Relaxed structures: Pm-3m AuZn(110) on Cmcm TiSi2(021)

6 cells of AuZn(110) on 3 of TiSi2(021), with [001] along [31-2]; the film is strained by −0.8% and −2.9% in the plane and +2.1% along its normal. The learned potential PET-MAD placed the film on the substrate, for up to three pairs of terminations. DFT then relaxed up to 6 Å on each side of the interface, with the rest of the substrate held and the rest of the film rigid, and the same atoms of each slab alone.

The interface (36 Au, 48 Si, 24 Ti and 36 Zn atoms), relaxed in r2SCAN+rVV10:
144
Lattice="5.2836 7.6333 0 -5.2836 7.6333 0 0 0 38.4" pbc="T T F"
Si -0.002 2.652 6.805
Si -1.763 10.286 6.805
Si 1.759 10.286 6.805
Si -3.523 6.154 7.163
Si 0 6.154 7.163
Si 3.522 6.154 7.163
Ti -3.524 8.674 7.857
Ti -0.001 8.674 7.857
Ti 3.521 8.674 7.857
Ti -1.762 4.281 8.082
Ti 1.76 4.281 8.082
Ti -0.001 11.914 8.082
Si -1.76 6.868 8.682
Si 1.762 6.868 8.682
Si 0.001 14.501 8.682
Si -0.001 2.443 9.113
Si -1.762 10.077 9.113
Si 1.76 10.077 9.113
Si -0.002 4.677 9.909
Si -1.763 12.31 9.909
Si 1.759 12.31 9.909
Si -3.52 7.742 10.31
Si 0.002 7.742 10.31
Si 3.524 7.742 10.31
Ti -1.762 2.666 10.981
Ti 1.76 2.666 10.981
Ti -0.001 10.3 10.981
Ti -1.762 5.973 11.247
Ti 1.761 5.973 11.247
Ti 0 13.607 11.247
Si 0 0.902 11.866
Si -1.761 8.536 11.866
Si 1.761 8.536 11.866
Si 0 4.025 12.232
Si -1.761 11.659 12.232
Si 1.761 11.659 12.232
Si -3.522 6.251 13.072
Si 0 6.251 13.072
Si 3.522 6.251 13.072
Si -3.519 9.371 13.451
Si 0.004 9.371 13.459
Si 3.512 9.373 13.454
Ti -1.776 4.317 14.098
Ti 1.761 4.316 14.092
Ti 0.009 11.944 14.107
Ti -1.759 7.608 14.372
Ti 1.756 7.604 14.374
Ti 0.001 15.24 14.367
Si -0.013 2.553 15.019
Si -1.751 10.174 15.036
Si 1.753 10.174 15.053
Si -3.528 5.697 15.402
Si -0.03 5.682 15.375
Si 3.55 5.667 15.376
Si -3.529 7.942 16.182
Si 3.527 7.896 16.2
Si 0.006 7.895 16.272
Si 1.747 3.358 16.605
Si -1.758 3.397 16.65
Si -0.004 11.011 16.704
Ti 1.758 5.973 17.111
Ti -1.788 6.043 17.236
Ti 0.015 13.618 17.271
Ti -0.039 1.614 17.491
Ti 1.809 9.231 17.531
Ti -1.763 9.255 17.485
Si 0.004 4.251 18.055
Si -1.857 11.841 18.116
Si 1.803 11.836 18.095
Si 3.438 7.324 18.466
Si -3.554 7.661 18.485
Si 0.126 7.356 18.576
Zn 1.742 5.545 19.882
Zn -0.037 11.442 19.97
Au -0.97 5.684 20.129
Zn -0.047 3.201 20.215
Zn -3.607 5.958 20.277
Zn -1.811 8.172 20.308
Zn 3.422 8.765 20.33
Au 0.664 8.944 20.327
Au -2.459 10.722 20.281
Au 2.497 11.118 20.396
Au -0.968 13.784 20.462
Au -4.457 8.526 20.615
Au 0.79 4.74 22.272
Au 2.39 7.202 22.3
Zn -0.193 7.187 22.431
Zn -1.905 12.302 22.548
Au 0.722 12.324 22.504
Au -0.931 2.22 22.598
Zn -1.871 4.728 22.613
Au -2.825 7.214 22.637
Au -0.909 9.77 22.576
Zn 1.721 9.767 22.671
Zn -3.544 9.9 22.678
Zn -0.228 14.874 22.751
Zn 0.098 3.461 24.75
Zn 1.721 5.868 24.662
Zn 3.429 8.364 24.727
Zn -3.568 5.852 24.829
Au -0.913 5.933 24.846
Au 0.808 8.38 24.823
Zn -1.822 8.451 24.815
Zn 0.096 10.984 24.803
Au -4.472 8.477 24.885
Au 2.743 10.947 24.889
Au -2.556 11.002 24.875
Au -0.932 13.494 24.888
Au -0.903 2.086 27.067
Zn -1.784 4.63 27.067
Au 0.858 4.63 27.067
Au -2.665 7.175 27.067
Zn -0.023 7.175 27.067
Au 2.619 7.175 27.067
Zn -3.545 9.719 27.067
Au -0.903 9.719 27.067
Zn 1.738 9.719 27.067
Zn -1.784 12.264 27.067
Au 0.858 12.264 27.067
Zn -0.023 14.808 27.067
Zn -0.022 3.359 29.331
Zn -3.545 5.903 29.331
Au -0.903 5.903 29.296
Zn 1.739 5.903 29.331
Au -4.425 8.447 29.296
Zn -1.784 8.448 29.331
Au 0.858 8.447 29.296
Zn 3.5 8.448 29.331
Au -2.664 10.992 29.296
Zn -0.022 10.992 29.331
Au 2.619 10.992 29.296
Au -0.903 13.536 29.296
Au -0.903 2.081 31.565
Au 0.858 4.626 31.565
Au -2.664 7.17 31.565
Au 2.62 7.17 31.565
Au -0.903 9.715 31.565
Au 0.858 12.259 31.565
Zn -1.783 4.628 31.677
Zn -0.022 7.172 31.677
Zn -3.545 9.716 31.677
Zn 1.739 9.716 31.677
Zn -1.783 12.261 31.677
Zn -0.022 14.805 31.677

The strained slab of Pm-3m AuZn(110) alone (36 Au and 36 Zn atoms), relaxed in r2SCAN+rVV10:
72
Lattice="5.2836 7.6333 0 -5.2836 7.6333 0 0 0 25.6" pbc="T T F"
Zn -0.024 3.34 7.173
Zn -3.538 5.889 7.174
Au -0.897 5.886 7.205
Zn 1.744 5.883 7.178
Au -4.426 8.429 7.206
Zn -1.785 8.426 7.172
Au 0.857 8.427 7.209
Zn 3.499 8.432 7.175
Au -2.665 10.969 7.207
Zn -0.024 10.974 7.179
Au 2.618 10.975 7.208
Au -0.897 13.524 7.21
Zn -1.782 4.615 9.396
Zn -0.02 7.155 9.401
Zn -3.545 9.699 9.4
Zn 1.738 9.702 9.398
Zn -1.782 12.245 9.394
Zn -0.019 14.794 9.403
Au -0.903 2.07 9.493
Au 0.859 4.61 9.492
Au -2.661 7.158 9.495
Au 2.622 7.157 9.492
Au -0.904 9.699 9.492
Au 0.86 12.248 9.49
Zn -0.017 3.339 11.713
Zn -3.543 5.882 11.712
Au -0.901 5.882 11.696
Zn 1.741 5.883 11.711
Au -4.42 8.428 11.699
Zn -1.778 8.428 11.714
Au 0.864 8.428 11.695
Zn 3.506 8.427 11.712
Au -2.659 10.973 11.694
Zn -0.017 10.971 11.71
Au 2.624 10.972 11.693
Au -0.901 13.514 11.693
Au -0.892 2.061 13.928
Zn -1.772 4.606 13.928
Au 0.869 4.606 13.928
Au -2.653 7.15 13.928
Zn -0.011 7.15 13.928
Au 2.631 7.15 13.928
Zn -3.534 9.695 13.928
Au -0.892 9.695 13.928
Zn 1.75 9.695 13.928
Zn -1.772 12.239 13.928
Au 0.869 12.239 13.928
Zn -0.011 14.784 13.928
Zn -0.011 3.334 16.192
Zn -3.533 5.879 16.192
Au -0.892 5.878 16.157
Zn 1.75 5.879 16.192
Au -4.414 8.423 16.157
Zn -1.772 8.423 16.192
Au 0.87 8.423 16.157
Zn 3.511 8.423 16.192
Au -2.653 10.967 16.157
Zn -0.011 10.968 16.192
Au 2.631 10.967 16.157
Au -0.892 13.511 16.157
Au -0.891 2.057 18.426
Au 0.87 4.601 18.426
Au -2.652 7.146 18.426
Au 2.631 7.146 18.426
Au -0.891 9.69 18.426
Au 0.87 12.235 18.426
Zn -1.772 4.603 18.537
Zn -0.011 7.147 18.537
Zn -3.533 9.692 18.537
Zn 1.751 9.692 18.537
Zn -1.772 12.236 18.537
Zn -0.011 14.781 18.537
